Relaxed structures: Pnma TiSi(001) on C2/m In2Si2O7(110)

3 cells of TiSi(001) on 3 of In2Si2O7(110), with [110] along [1-1-2]; the film is strained by +4.9% and +2.5% in the plane and −1.6% along its normal. The learned potential PET-MAD placed the film on the substrate, for up to three pairs of terminations. DFT then relaxed up to 6 Å on each side of the interface, with the rest of the substrate held and the rest of the film rigid, and the same atoms of each slab alone.

The strained slab of Pnma TiSi(001) alone (30 Si and 30 Ti atoms), relaxed in r2SCAN+rVV10:
60
Lattice="-5.4384 5.3919 0 -8.674 -5.3919 0 0 0 24" pbc="T T F"
Si -8.451 -4.927 6.616
Si -7.372 -1.332 6.616
Si -6.294 2.262 6.616
Ti -6.299 -3.59 6.704
Ti -5.22 0.004 6.704
Ti -4.142 3.599 6.704
Si -4.109 -2.243 7.492
Si -10.626 -0.446 7.492
Si -3.03 1.351 7.492
Ti -9.259 -2.753 7.698
Ti -1.664 -0.956 7.698
Ti -8.181 0.842 7.698
Si -11.622 -2.111 9.035
Ti -6.351 -1.611 9.023
Si -4.026 -0.314 9.035
Ti -12.867 0.187 9.023
Si -10.543 1.484 9.035
Ti -5.272 1.984 9.023
Si -8.386 -3.001 10.067
Ti -9.636 -0.714 10.091
Si -7.308 0.594 10.067
Ti -2.041 1.083 10.091
Ti -8.557 2.881 10.091
Si -6.229 4.189 10.067
Ti -6.065 -3.652 11.419
Ti -4.986 -0.058 11.419
Ti -3.908 3.537 11.419
Si -8.394 -4.952 11.494
Si -7.315 -1.358 11.494
Si -6.237 2.237 11.494
Si -4.056 -2.257 12.509
Si -10.573 -0.46 12.509
Si -2.978 1.338 12.509
Ti -9.314 -2.761 12.589
Ti -1.719 -0.963 12.589
Ti -8.235 0.834 12.589
Si -11.651 -2.106 13.921
Ti -6.387 -1.61 13.886
Si -4.056 -0.308 13.921
Ti -12.904 0.187 13.886
Si -10.573 1.489 13.921
Ti -5.309 1.985 13.886
Si -8.375 -3.011 14.967
Ti -9.624 -0.716 14.986
Si -7.296 0.584 14.967
Ti -2.029 1.081 14.986
Ti -8.546 2.879 14.986
Si -6.218 4.178 14.967
Ti -5.996 -3.657 16.294
Ti -4.917 -0.062 16.294
Ti -3.839 3.532 16.294
Si -8.386 -4.955 16.487
Si -7.308 -1.361 16.487
Si -6.229 2.234 16.487
Ti -9.544 -2.702 17.284
Ti -1.948 -0.905 17.284
Ti -8.465 0.892 17.284
Si -4.113 -2.237 17.373
Si -10.63 -0.44 17.373
Si -3.035 1.357 17.373
